Relaxed point defects in In2TiO5 (Pnma)

Each is one defect in a periodic cell, named by the atoms that it adds and removes. Nearby atoms may have rearranged, and its site needn't be the most stable one. Unless it was free, the lattice is the bulk crystal's, which may come from another functional.

One interstitial O atom (In32O81Ti16, charge -1, atomic moments summing to 0.9 μB), loosely relaxed in r2SCAN:
129
Lattice="7.2766 -7.0005 0 7.2766 7.0005 0 0 0 14.9553" pbc="T T T"
O 13.405 0.829 0.032
O 6.172 -2.619 0.071
O 6.129 0.91 0.056
O 6.196 4.364 0.076
O 11.514 -0.97 0.243
O 11.476 2.603 0.645
O 4.174 -0.867 0.702
O 4.152 2.704 0.65
Ti 11.625 0.738 1.1
Ti 4.402 0.91 1.133
Ti 4.444 -2.656 1.151
In 8.04 -2.609 1.222
Ti 11.749 -2.566 1.235
In 7.915 -6.112 1.307
In 7.957 0.894 1.27
In 7.989 4.368 1.288
O 9.924 0.979 2.141
O 10.01 -2.605 2.195
O 2.692 0.898 2.225
O 9.99 4.387 2.225
O 11.808 -0.594 2.529
O 12.846 1.241 2.52
O 7.785 -0.869 2.642
O 7.776 -4.3 2.651
O 5.4 -2.595 2.705
O 5.403 0.858 2.675
O 7.758 2.614 2.658
O 5.492 4.144 2.7
O 7.705 6.124 2.66
In 9.7 -4.358 3.58
In 2.401 -0.864 3.566
In 9.797 -0.831 3.555
In 9.705 2.638 3.564
In 6.051 -0.869 3.869
In 6.062 2.547 3.932
In 6.079 -4.289 3.951
In 13.3 -0.954 3.963
O 9.057 -2.608 4.765
O 4.091 -0.87 4.849
O 1.769 0.879 4.777
O 9.081 0.88 4.769
O 9.06 4.384 4.786
O 4.092 2.601 4.881
O 11.378 2.631 4.872
O 11.339 -0.918 5.06
O 13.613 0.845 5.217
O 6.35 -2.586 5.271
O 6.362 0.839 5.264
O 6.355 4.337 5.282
In 4.354 -2.619 6.223
In 4.356 0.859 6.228
Ti 8.07 -6.132 6.308
In 11.659 -2.654 6.285
Ti 8.106 -2.622 6.305
Ti 8.111 0.863 6.305
In 11.661 0.866 6.257
Ti 8.087 4.363 6.321
O 7.774 -4.377 6.753
O 7.846 -0.878 6.814
O 7.814 2.609 6.788
O 7.8 6.117 6.792
O 9.785 -2.658 7.431
O 2.504 0.87 7.418
O 9.8 0.881 7.423
O 9.796 4.369 7.428
O 4.757 -4.376 7.544
O 4.749 -0.878 7.544
O 12.033 -0.886 7.626
O 4.754 2.6 7.563
O 6.747 -6.129 8.14
O 6.743 -2.63 8.148
O 6.745 4.358 8.147
O 6.75 0.866 8.159
Ti 6.488 -4.378 8.638
Ti 6.486 -0.884 8.648
Ti 6.492 2.61 8.649
Ti 6.488 6.116 8.634
In 2.917 -0.881 8.744
In 10.163 -0.883 8.733
In 2.905 2.606 8.75
In 10.2 2.624 8.745
O 8.196 -4.385 9.693
O 0.948 -0.889 9.703
O 8.195 -0.883 9.688
O 8.207 2.628 9.707
O 3.192 -2.632 10.114
O 10.452 -2.638 10.101
O 3.185 0.867 10.109
O 10.461 0.875 10.092
O 5.506 -4.372 10.171
O 5.505 -0.88 10.178
O 12.836 -0.882 10.187
O 5.51 2.615 10.181
In 8.515 -2.638 11.077
In 1.226 0.845 11.068
In 8.516 0.888 11.063
In 8.53 4.378 11.087
In 4.878 -2.627 11.399
In 4.871 0.872 11.394
In 12.159 0.871 11.357
In 4.883 4.373 11.352
O 9.136 -4.426 12.231
O 9.102 -0.851 12.207
O 6.806 -6.144 12.329
O 6.818 -2.639 12.341
O 1.895 -0.879 12.271
O 6.811 0.897 12.33
O 9.155 2.628 12.268
O 6.814 4.378 12.332
O 11.785 -0.886 12.631
O 4.567 -0.869 12.742
O 4.544 2.648 12.733
O 11.83 2.609 12.726
In 6.506 -4.399 13.731
In 6.534 -0.865 13.705
In 6.536 2.641 13.71
In 6.461 6.106 13.729
Ti 10.088 -0.88 13.762
Ti 2.816 2.612 13.785
Ti 10.11 2.628 13.838
Ti 2.809 -0.87 13.855
O 10.111 -2.64 14.191
O 3.139 -2.62 14.289
O 3.134 0.876 14.314
O 10.342 0.876 14.315
O 8.35 -4.438 14.902
O 1.117 -0.87 14.917
O 8.357 -0.824 14.885
O 8.39 2.647 14.891

One interstitial Ti atom (In32O80Ti17, charge +4), relaxed in r2SCAN:
129
Lattice="7.2766 -7.0005 0 7.2766 7.0005 0 0 0 14.9553" pbc="T T T"
O 6.121 -2.551 0.003
O 6.121 0.779 0.004
O 13.554 0.707 0.145
O 6.288 4.523 0.141
O 0.97 -0.881 0.157
O 4.081 -0.885 0.632
O 11.64 -0.885 0.7
O 4.318 2.585 0.654
O 11.568 2.651 0.65
In 8.38 -5.919 1.077
In 8.393 4.15 1.069
Ti 11.453 -2.698 1.209
Ti 4.514 -2.601 1.181
Ti 13.591 -0.892 1.247
Ti 4.507 0.832 1.184
Ti 11.461 0.929 1.204
In 7.897 -2.583 1.301
In 7.897 0.815 1.3
O 9.94 -2.659 2.258
O 2.82 -2.643 2.302
O 2.818 0.881 2.301
O 9.941 0.888 2.253
O 7.749 -4.409 2.59
O 12.686 0.605 2.581
O 7.749 2.645 2.586
O 5.415 4.649 2.574
O 7.645 6.125 2.632
O 5.546 -2.615 2.653
O 7.765 -0.884 2.678
O 5.544 0.845 2.654
In 2.387 -0.884 3.616
In 9.611 -4.419 3.698
In 9.652 -0.881 3.695
In 9.612 2.652 3.693
In 6.055 -4.412 3.883
In 6.061 2.64 3.886
In 6.075 -0.884 3.976
In 13.349 -0.88 4.171
O 9.043 -2.649 4.803
O 4.11 -0.884 4.849
O 1.715 0.819 4.784
O 9.038 0.886 4.801
O 4.111 2.611 4.81
O 11.385 2.623 4.813
O 8.988 4.414 4.782
O 11.339 -0.881 4.936
O 6.357 -2.657 5.246
O 6.356 0.89 5.247
O 6.314 -6.071 5.26
O 6.312 4.306 5.256
In 11.613 -2.658 6.249
In 4.39 -2.632 6.226
In 4.387 0.864 6.225
In 11.613 0.894 6.25
Ti 8.097 -6.137 6.387
Ti 8.058 -2.637 6.354
Ti 8.058 0.874 6.355
Ti 8.098 4.371 6.386
O 7.651 6.117 6.71
O 7.777 -4.387 6.8
O 7.758 -0.882 6.789
O 7.772 2.623 6.799
O 9.778 -2.634 7.424
O 2.514 0.849 7.406
O 9.776 0.872 7.423
O 9.79 4.384 7.405
O 4.749 -4.377 7.545
O 4.76 -0.884 7.542
O 4.748 2.612 7.541
O 12.04 -0.88 7.578
O 6.81 -6.136 8.186
O 6.756 -2.635 8.159
O 6.755 0.87 8.159
O 6.805 4.373 8.186
Ti 6.477 -4.387 8.627
Ti 6.474 -0.883 8.619
Ti 6.475 2.623 8.625
Ti 6.459 6.119 8.632
In 10.178 -0.881 8.724
In 2.916 2.625 8.737
In 10.191 2.612 8.738
In 2.941 -0.883 8.75
O 8.204 -4.368 9.694
O 0.956 -0.883 9.717
O 8.193 -0.88 9.696
O 8.201 2.605 9.693
O 3.18 -2.633 10.105
O 10.46 -2.618 10.098
O 3.18 0.87 10.105
O 10.461 0.856 10.097
O 5.498 -4.397 10.169
O 5.49 -0.882 10.17
O 12.843 -0.881 10.221
O 5.494 2.633 10.167
In 8.509 -2.619 11.005
In 1.234 0.89 11.004
In 8.508 0.858 11.007
In 8.512 4.347 11.007
In 4.905 -2.641 11.303
In 4.904 0.877 11.302
In 12.148 0.867 11.347
In 4.874 4.369 11.345
O 9.177 -4.35 12.226
O 9.186 2.586 12.221
O 6.818 -6.023 12.311
O 6.817 -2.604 12.288
O 9.152 -0.882 12.279
O 6.815 0.841 12.289
O 6.819 4.255 12.312
O 1.667 -0.879 12.406
O 4.566 -4.336 12.749
O 4.476 -0.882 12.732
O 11.893 -0.886 12.736
O 4.561 2.573 12.747
In 6.811 6.117 13.375
In 6.657 -0.882 13.627
In 6.527 -4.324 13.686
Ti 2.871 2.645 13.721
In 6.519 2.557 13.693
Ti 10.149 2.591 13.721
Ti 2.937 -0.88 13.785
Ti 10.164 -0.884 13.761
O 10.445 -2.624 14.349
O 10.449 0.856 14.339
O 2.834 -2.654 14.366
O 2.845 0.895 14.375
O 8.351 -4.198 14.823
O 8.353 2.428 14.818
O 8.444 -0.885 14.923

One interstitial In atom (In33O80Ti16, charge +3), loosely relaxed in r2SCAN:
129
Lattice="7.2766 -7.0005 0 7.2766 7.0005 0 0 0 14.9553" pbc="T T T"
O 6.11 -2.548 0.006
O 6.108 0.802 0.006
O 13.57 0.842 0.042
O 6.284 4.411 0.048
O 1.061 -0.876 0.13
O 4.073 -0.873 0.622
O 4.223 2.566 0.634
O 11.507 2.684 0.633
O 11.468 -0.873 0.734
In 8.379 -5.895 1.031
In 8.375 4.15 1.041
Ti 11.439 -2.714 1.188
Ti 4.495 -2.583 1.181
Ti 4.495 0.835 1.183
Ti 11.428 0.967 1.19
In 7.882 -2.576 1.298
In 13.555 -0.87 1.336
In 7.878 0.829 1.299
O 9.912 -2.672 2.24
O 9.907 0.924 2.242
O 2.81 -2.64 2.292
O 2.808 0.888 2.291
O 7.743 -4.41 2.579
O 5.54 -2.6 2.648
O 12.613 0.738 2.634
O 7.741 2.661 2.582
O 5.338 4.514 2.637
O 7.767 -0.874 2.678
O 5.54 0.852 2.65
O 7.702 6.116 2.819
In 2.396 -0.876 3.627
In 9.608 -4.41 3.681
In 9.675 -0.877 3.664
In 9.606 2.659 3.684
In 6.031 -4.421 3.856
In 6.031 2.671 3.86
In 6.078 -0.875 3.973
In 13.391 -0.877 4.242
O 9.054 -2.631 4.797
O 4.118 -0.875 4.849
O 1.745 0.853 4.813
O 9.055 0.878 4.798
O 4.098 2.613 4.824
O 11.375 2.636 4.822
O 9.024 4.397 4.816
O 11.358 -0.876 4.92
O 6.36 -2.658 5.236
O 6.361 0.908 5.238
O 6.322 -6.043 5.29
O 6.322 4.292 5.294
In 11.606 -2.657 6.248
In 4.389 -2.629 6.226
In 4.388 0.876 6.227
In 11.605 0.907 6.245
Ti 8.056 -2.628 6.338
Ti 8.057 0.877 6.339
Ti 8.102 -6.12 6.391
Ti 8.105 4.367 6.394
O 7.67 6.124 6.707
O 7.806 -4.371 6.822
O 7.764 -0.875 6.787
O 7.806 2.619 6.824
O 9.778 -2.619 7.424
O 2.518 0.855 7.423
O 9.778 0.869 7.425
O 9.796 4.393 7.425
O 4.745 -4.372 7.544
O 4.759 -0.876 7.534
O 4.745 2.621 7.545
O 12.041 -0.875 7.558
O 6.733 -2.624 8.14
O 6.733 0.873 8.142
O 6.796 -6.125 8.182
O 6.798 4.375 8.185
Ti 6.478 -4.376 8.63
Ti 6.477 -0.876 8.621
Ti 6.478 2.624 8.631
Ti 6.459 6.126 8.626
In 10.186 -0.875 8.725
In 2.912 2.635 8.736
In 10.19 2.616 8.739
In 2.946 -0.875 8.752
O 8.2 -4.351 9.685
O 0.95 -0.873 9.698
O 8.191 -0.874 9.693
O 8.201 2.602 9.687
O 3.18 -2.624 10.108
O 10.46 -2.611 10.097
O 3.181 0.876 10.106
O 10.46 0.863 10.098
O 5.494 -4.382 10.164
O 5.49 -0.875 10.169
O 12.818 -0.874 10.194
O 5.495 2.634 10.165
In 8.51 -2.609 11.019
In 1.234 0.894 10.996
In 8.511 0.861 11.02
In 8.508 4.359 10.995
In 4.903 -2.63 11.316
In 4.902 0.882 11.316
In 12.149 0.872 11.348
In 4.872 4.38 11.348
O 9.173 -4.346 12.203
O 9.169 2.6 12.206
O 6.82 -6.031 12.268
O 6.816 -2.603 12.297
O 9.153 -0.874 12.278
O 6.816 0.855 12.297
O 6.819 4.286 12.27
O 1.674 -0.874 12.374
O 4.561 -4.324 12.73
O 4.481 -0.873 12.731
O 11.894 -0.873 12.73
O 4.562 2.576 12.731
In 6.797 6.128 13.405
In 6.638 -0.874 13.633
In 6.523 -4.341 13.694
In 6.526 2.596 13.693
Ti 10.146 2.604 13.703
Ti 2.87 2.652 13.702
Ti 2.906 -0.873 13.774
Ti 10.161 -0.874 13.778
O 2.828 -2.646 14.335
O 10.473 -2.622 14.298
O 2.821 0.901 14.333
O 10.468 0.876 14.299
O 8.382 -4.15 14.808
O 8.38 2.409 14.812
O 8.434 -0.873 14.915

One interstitial In atom (In33O80Ti16, charge +1), relaxed in r2SCAN:
129
Lattice="7.2766 -7.0005 0 7.2766 7.0005 0 0 0 14.9553" pbc="T T T"
O 6.254 4.387 -0.001
O 13.411 0.811 0.07
O 6.133 0.953 0.07
O 11.31 -1.057 0.605
O 4.042 2.822 0.603
In 9.278 -2.603 0.677
O 4.159 -0.803 0.828
O 11.449 2.571 0.853
Ti 4.214 -2.616 1.108
Ti 11.685 0.786 1.146
Ti 4.404 0.98 1.144
In 7.999 -6.126 1.247
In 7.998 0.893 1.247
Ti 4.772 4.384 1.242
In 7.973 4.385 1.332
In 7.091 -2.617 1.824
O 9.974 0.789 2.209
O 2.696 0.978 2.208
O 9.928 4.385 2.249
O 10.458 -2.618 2.521
O 7.773 2.569 2.65
O 12.611 0.745 2.711
O 5.331 1.015 2.708
O 5.853 4.382 2.679
O 7.774 6.198 2.651
O 7.629 -4.539 2.772
O 5.265 -2.609 2.761
O 7.633 -0.693 2.774
In 9.665 -4.365 3.63
In 9.666 -0.868 3.632
In 2.392 -0.82 3.593
In 9.668 2.585 3.591
In 5.951 -4.484 4.011
In 13.364 -0.868 3.977
In 5.953 -0.752 4.012
In 6.085 2.632 3.975
O 8.947 -2.617 4.736
O 1.785 0.893 4.821
O 9.063 0.874 4.823
O 9.046 4.381 4.77
O 11.377 -0.891 4.898
O 4.041 -0.833 4.893
O 11.318 2.597 4.891
O 4.099 2.656 4.898
O 6.291 -2.619 5.246
O 13.606 0.835 5.322
O 6.329 0.932 5.32
O 6.354 4.382 5.306
In 4.366 -2.619 6.246
In 11.64 -2.618 6.249
Ti 8.037 -2.617 6.312
In 11.603 0.839 6.258
In 4.328 0.926 6.257
Ti 8.099 4.382 6.319
Ti 8.093 -6.122 6.359
Ti 8.094 0.887 6.361
O 7.76 -4.368 6.774
O 7.75 -0.866 6.771
O 7.814 2.641 6.81
O 7.818 6.125 6.808
O 9.769 -2.615 7.392
O 2.505 0.9 7.441
O 9.78 0.864 7.443
O 9.82 4.382 7.418
O 4.759 -4.401 7.534
O 4.758 -0.835 7.536
O 12.035 -0.88 7.578
O 4.756 2.646 7.579
O 6.707 -2.619 8.1
O 6.791 -6.124 8.181
O 6.79 0.888 8.186
O 6.768 4.383 8.164
Ti 6.49 -4.365 8.608
Ti 6.487 -0.872 8.608
Ti 6.481 2.639 8.623
Ti 6.482 6.127 8.624
In 2.942 -0.875 8.735
In 10.196 -0.878 8.746
In 2.913 2.645 8.742
In 10.22 2.641 8.736
O 8.206 -4.34 9.65
O 8.207 -0.896 9.648
O 0.953 -0.892 9.687
O 8.23 2.66 9.685
O 3.219 -2.617 10.11
O 10.493 -2.618 10.097
O 3.211 0.86 10.076
O 10.488 0.908 10.076
O 5.537 -4.345 10.164
O 5.538 -0.888 10.166
O 12.819 -0.857 10.178
O 5.545 2.625 10.179
In 8.544 -2.615 11.035
In 1.219 0.848 10.96
In 8.491 0.917 10.955
In 8.558 4.384 11.034
In 4.912 0.853 11.332
In 12.19 0.917 11.332
In 4.932 4.385 11.341
In 4.94 -2.616 11.369
O 9.237 -4.48 12.061
O 9.243 -0.749 12.059
O 6.844 -6.089 12.296
O 1.854 -0.862 12.279
O 6.843 0.858 12.296
O 9.132 2.626 12.271
O 6.866 4.383 12.303
O 6.906 -2.615 12.351
O 4.575 -4.333 12.717
O 4.574 -0.899 12.717
O 11.933 -0.848 12.691
O 4.653 2.618 12.69
Ti 10.194 -0.752 13.566
Ti 2.911 2.526 13.568
In 6.664 2.609 13.631
In 6.674 6.159 13.626
In 6.545 -4.375 13.714
In 6.544 -0.856 13.714
O 10.167 -2.613 13.755
Ti 2.856 -0.864 13.786
Ti 10.127 2.629 13.78
O 3.28 0.855 14.238
O 10.566 0.917 14.244
O 3.148 -2.621 14.34
O 8.466 -4.584 14.695
O 8.468 -0.639 14.69
O 5.932 -2.617 14.933
O 1.173 -0.874 14.903
O 8.446 2.639 14.899

One interstitial In atom (In33O80Ti16, charge +2, atomic moments summing to 0.8 μB), loosely relaxed in r2SCAN:
129
Lattice="7.2766 -7.0005 0 7.2766 7.0005 0 0 0 14.9553" pbc="T T T"
O 5.98 -2.615 0.001
O 13.427 0.817 0.062
O 6.148 0.95 0.061
In 9.298 -2.61 0.64
O 11.321 -1.05 0.608
O 4.047 2.817 0.607
O 4.192 -0.809 0.81
O 11.477 2.577 0.823
Ti 4.177 -2.616 1.125
In 8.01 -6.124 1.245
Ti 11.69 0.796 1.153
In 8.009 0.892 1.245
Ti 4.412 0.971 1.151
Ti 4.795 4.384 1.208
In 7.975 4.385 1.327
In 7.059 -2.618 1.81
O 9.977 0.796 2.216
O 2.701 0.972 2.216
O 9.923 4.384 2.251
O 10.343 -2.617 2.455
O 7.764 2.575 2.647
O 7.766 6.194 2.648
O 7.636 -4.465 2.732
O 7.638 -0.768 2.731
O 12.631 0.778 2.707
O 5.354 0.986 2.703
O 5.785 4.384 2.691
O 5.256 -2.612 2.764
In 9.666 -4.363 3.643
In 9.668 -0.87 3.643
In 2.381 -0.817 3.612
In 9.656 2.583 3.61
In 5.955 -4.474 4.021
In 13.364 -0.861 3.982
In 5.956 -0.76 4.021
In 6.086 2.627 3.98
O 8.964 -2.617 4.747
O 1.762 0.905 4.807
O 9.039 0.861 4.808
O 9.041 4.382 4.767
O 11.382 -0.89 4.891
O 4.04 -0.831 4.897
O 11.316 2.597 4.896
O 4.106 2.656 4.891
O 6.298 -2.618 5.24
O 13.606 0.847 5.313
O 6.329 0.919 5.312
O 6.354 4.383 5.298
In 4.366 -2.618 6.248
Ti 8.051 -2.617 6.322
In 11.65 -2.617 6.253
In 11.613 0.845 6.262
In 4.338 0.921 6.262
Ti 8.098 4.381 6.321
Ti 8.093 -6.119 6.367
Ti 8.093 0.883 6.367
O 7.76 -4.367 6.777
O 7.756 -0.869 6.775
O 7.801 2.638 6.8
O 7.804 6.126 6.8
O 9.777 -2.617 7.397
O 2.506 0.897 7.433
O 9.782 0.868 7.434
O 9.814 4.382 7.416
O 4.761 -4.395 7.54
O 4.761 -0.84 7.541
O 12.036 -0.876 7.575
O 4.758 2.642 7.576
O 6.72 -2.618 8.1
O 6.797 -6.12 8.181
O 6.795 0.885 8.182
O 6.766 4.383 8.161
Ti 6.493 -4.361 8.607
Ti 6.491 -0.875 8.606
Ti 6.486 2.638 8.616
Ti 6.487 6.129 8.616
In 2.941 -0.876 8.733
In 10.196 -0.878 8.745
In 2.916 2.644 8.743
In 10.219 2.642 8.734
O 8.21 -4.338 9.659
O 0.954 -0.889 9.685
O 8.211 -0.897 9.658
O 8.231 2.655 9.684
O 3.213 -2.617 10.112
O 10.489 -2.618 10.11
O 3.21 0.862 10.077
O 10.486 0.905 10.077
O 5.538 -4.336 10.165
O 5.539 -0.897 10.165
O 12.823 -0.852 10.174
O 5.548 2.62 10.175
In 8.541 -2.616 11.045
In 1.221 0.853 10.957
In 8.496 0.913 10.953
In 8.549 4.384 11.02
In 4.925 0.841 11.309
In 12.201 0.928 11.309
In 4.942 4.384 11.319
In 4.93 -2.616 11.366
O 9.209 -4.488 12.105
O 9.213 -0.744 12.104
O 6.846 -6.079 12.295
O 1.833 -0.865 12.286
O 6.847 0.847 12.295
O 9.111 2.629 12.282
O 6.858 4.383 12.297
O 6.89 -2.615 12.355
O 4.564 -4.343 12.723
O 4.563 -0.889 12.723
O 11.942 -0.829 12.682
O 4.662 2.597 12.682
Ti 10.245 -0.756 13.551
Ti 2.963 2.525 13.552
In 6.692 2.604 13.61
In 6.696 6.165 13.609
In 6.547 -4.374 13.708
O 10.219 -2.615 13.745
In 6.546 -0.857 13.708
Ti 2.856 -0.866 13.778
Ti 10.13 2.631 13.775
O 3.147 -2.619 14.346
O 3.208 0.861 14.274
O 10.492 0.908 14.276
O 8.452 -4.467 14.784
O 8.453 -0.759 14.78
O 1.171 -0.877 14.912
O 8.447 2.643 14.91
O 6.256 4.385 14.944

O in place of one Ti atom (In32O81Ti15, charge +2, atomic moments summing to 1.7 μB), loosely relaxed in r2SCAN:
128
Lattice="7.2766 -7.0005 0 7.2766 7.0005 0 0 0 14.9553" pbc="T T T"
O 6.143 -2.607 0.07
O 6.121 0.87 0.069
O 13.439 0.868 0.078
O 6.135 4.341 0.062
O 4.077 -0.875 0.745
O 11.447 -0.882 0.661
O 4.069 2.606 0.732
O 11.454 2.617 0.662
Ti 4.44 -2.633 1.121
Ti 11.707 -2.637 1.113
Ti 11.698 0.866 1.132
In 8 -2.616 1.239
Ti 4.451 0.866 1.16
In 7.995 0.866 1.245
In 8.001 4.344 1.227
In 8.011 -6.145 1.273
O 9.972 -2.587 2.214
O 9.983 0.857 2.212
O 9.982 4.298 2.201
O 2.68 0.861 2.372
O 7.735 -4.38 2.644
O 7.715 -0.885 2.626
O 7.72 2.604 2.618
O 7.736 6.079 2.618
O 5.38 -2.607 2.701
O 5.402 0.87 2.703
O 12.673 0.858 2.684
O 5.365 4.325 2.688
In 9.691 -4.3 3.528
In 2.443 -1.003 3.507
In 9.662 -0.877 3.569
In 9.671 2.576 3.558
In 5.979 -4.361 3.813
In 13.255 -0.934 3.801
In 6.024 -0.881 3.874
In 6.029 2.618 3.877
O 9.041 -2.639 4.8
O 4.096 -0.887 4.848
O 9.047 0.848 4.782
O 4.063 2.591 4.845
O 11.362 2.587 4.844
O 9.073 4.328 4.777
O 11.352 -0.875 4.851
O 1.561 0.675 4.891
O 13.535 0.838 5.137
O 6.378 0.865 5.231
O 6.362 4.432 5.243
O 6.353 -2.747 5.285
O 0.677 0.601 5.914
In 4.317 -2.63 6.223
In 11.602 -2.609 6.196
In 4.482 0.894 6.22
Ti 8.009 -2.67 6.306
Ti 8.111 0.845 6.322
In 11.625 0.883 6.283
Ti 8.07 4.355 6.29
O 0.695 -0.564 6.545
O 7.813 2.64 6.712
O 7.815 -0.91 6.772
O 8.293 -4.427 7.105
O 9.76 0.879 7.437
O 9.721 4.478 7.419
O 4.681 -4.327 7.534
O 9.743 -2.648 7.454
O 4.745 -0.853 7.537
O 11.966 -0.91 7.549
O 2.769 0.871 7.495
O 4.806 2.721 7.51
O 6.871 4.509 8.013
O 6.515 -6.095 8.134
O 6.683 -2.643 8.064
O 6.735 0.91 8.134
Ti 6.511 -0.87 8.63
Ti 6.506 2.703 8.572
Ti 6.539 -4.376 8.702
Ti 6.444 6.192 8.693
In 2.946 -0.888 8.812
In 10.18 -0.873 8.773
In 2.937 2.651 8.774
In 10.197 2.65 8.757
O 8.187 -0.882 9.694
O 0.905 -0.805 9.68
O 8.209 2.67 9.663
O 8.181 -4.367 9.777
O 3.173 -2.607 10.125
O 10.448 -2.627 10.129
O 5.504 -0.873 10.147
O 3.191 0.899 10.131
O 10.453 0.883 10.109
O 5.538 2.685 10.117
O 5.486 -4.345 10.183
O 12.746 -0.885 10.194
In 8.522 -2.619 11.115
In 1.247 0.886 11.107
In 8.518 0.896 11.056
In 8.499 4.388 11.069
In 4.88 -2.614 11.399
In 4.899 0.894 11.364
In 12.144 0.893 11.394
In 4.867 4.368 11.408
O 9.14 2.635 12.244
O 6.806 -6.123 12.342
O 9.14 -4.375 12.289
O 1.863 -0.878 12.251
O 9.138 -0.858 12.252
O 6.824 0.883 12.315
O 6.815 4.383 12.337
O 6.817 -2.619 12.353
O 4.559 -4.37 12.737
O 4.561 -0.863 12.734
O 11.833 -0.873 12.735
O 4.563 2.612 12.731
In 6.544 -4.383 13.719
In 6.551 -0.868 13.689
In 6.555 2.618 13.683
In 6.538 6.129 13.711
Ti 2.832 -0.88 13.794
Ti 10.115 -0.873 13.79
Ti 2.832 2.614 13.825
Ti 10.115 2.622 13.784
O 3.118 -2.63 14.281
O 10.392 -2.628 14.278
O 3.091 0.861 14.302
O 10.387 0.874 14.279
O 8.384 -4.378 14.914
O 1.106 -0.893 14.89
O 8.383 -0.868 14.883
O 8.383 2.605 14.875

O in place of one Ti atom (In32O81Ti15, charge +4, atomic moments summing to 1.7 μB), loosely relaxed in r2SCAN:
128
Lattice="7.2766 -7.0005 0 7.2766 7.0005 0 0 0 14.9553" pbc="T T T"
O 6.136 -2.606 0.079
O 6.119 0.867 0.063
O 13.431 0.882 0.081
O 6.141 4.357 0.061
O 11.432 -0.881 0.639
O 4.069 2.625 0.699
O 11.408 2.622 0.679
O 4.046 -0.861 0.751
Ti 4.424 -2.622 1.104
Ti 11.705 -2.625 1.111
Ti 4.434 0.884 1.124
Ti 11.69 0.868 1.107
In 8.005 -2.61 1.239
In 7.999 0.867 1.243
In 8.002 4.355 1.234
In 8.013 -6.122 1.273
O 9.974 -2.575 2.22
O 9.983 0.848 2.214
O 9.97 4.318 2.212
O 2.678 0.892 2.369
O 7.719 -0.876 2.627
O 7.743 2.611 2.619
O 7.749 6.102 2.62
O 7.739 -4.359 2.653
O 5.356 -2.606 2.693
O 5.39 0.9 2.678
O 12.667 0.863 2.671
O 5.373 4.34 2.683
In 9.707 -4.279 3.525
In 2.437 -0.971 3.5
In 9.699 2.584 3.533
In 9.671 -0.867 3.574
In 5.957 -4.375 3.773
In 13.267 -0.897 3.772
In 5.973 -0.842 3.796
In 6.037 2.611 3.83
O 9.044 -2.625 4.848
O 11.384 -0.877 4.841
O 4.078 -0.839 4.845
O 9.094 0.875 4.811
O 4.089 2.611 4.839
O 11.377 2.582 4.85
O 9.154 4.333 4.832
O 1.556 0.703 4.961
O 6.267 -2.668 5.225
O 6.41 0.857 5.225
O 13.577 0.852 5.172
O 6.433 4.446 5.196
O 0.661 0.632 5.965
In 11.75 -2.618 6.121
In 4.208 -2.622 6.179
Ti 7.811 -2.578 6.2
In 4.508 0.885 6.212
Ti 8.123 0.884 6.312
In 11.625 0.886 6.289
Ti 8.074 4.38 6.286
O 0.681 -0.544 6.595
O 7.924 -0.901 6.792
O 7.8 2.656 6.761
O 8.787 -4.251 6.935
O 9.525 -3.241 7.404
O 11.829 -1.009 7.533
O 4.778 -0.911 7.532
O 9.773 0.93 7.474
O 4.835 2.737 7.456
O 9.689 4.489 7.463
O 4.664 -4.275 7.553
O 2.862 0.84 7.587
O 6.813 -2.743 7.99
O 6.823 4.523 7.998
O 6.44 -6.092 8.098
O 6.71 0.878 8.132
Ti 6.533 -0.912 8.609
Ti 6.545 2.689 8.552
Ti 6.46 6.197 8.716
Ti 6.43 -4.404 8.764
In 2.957 -0.93 8.841
In 10.166 2.684 8.766
In 10.267 -0.735 8.905
In 3.293 2.508 9.041
O 8.234 -0.889 9.65
O 8.183 -4.454 9.676
O 0.857 -0.811 9.693
O 8.134 2.681 9.691
O 5.384 2.636 10.038
O 10.434 -2.616 10.051
O 5.571 -0.941 10.137
O 12.649 -0.854 10.15
O 5.444 -4.34 10.238
O 3.155 -2.618 10.152
O 3.207 0.756 10.237
O 10.433 0.974 10.17
In 8.49 -2.645 11.05
In 1.208 0.881 11.107
In 8.505 0.895 11.092
In 8.501 4.389 11.112
In 4.917 0.833 11.435
In 4.845 4.383 11.415
In 4.846 -2.615 11.456
In 12.107 0.902 11.472
O 9.155 -4.365 12.224
O 9.146 -0.885 12.212
O 6.821 -2.63 12.345
O 1.839 -0.876 12.262
O 6.827 0.879 12.336
O 9.122 2.64 12.257
O 6.786 4.381 12.32
O 6.787 -6.123 12.353
O 4.563 -0.881 12.749
O 11.829 -0.878 12.729
O 4.563 2.619 12.704
O 4.551 -4.358 12.771
In 6.543 -4.373 13.726
In 6.553 -0.885 13.704
In 6.535 2.629 13.702
In 6.528 6.133 13.726
Ti 2.798 -0.868 13.813
Ti 10.09 -0.876 13.779
Ti 2.819 2.627 13.79
Ti 10.09 2.631 13.807
O 3.115 -2.618 14.282
O 10.389 -2.626 14.252
O 3.108 0.877 14.272
O 10.393 0.873 14.254
O 8.389 -4.369 14.895
O 1.1 -0.874 14.897
O 8.385 -0.867 14.873
O 8.375 2.609 14.881
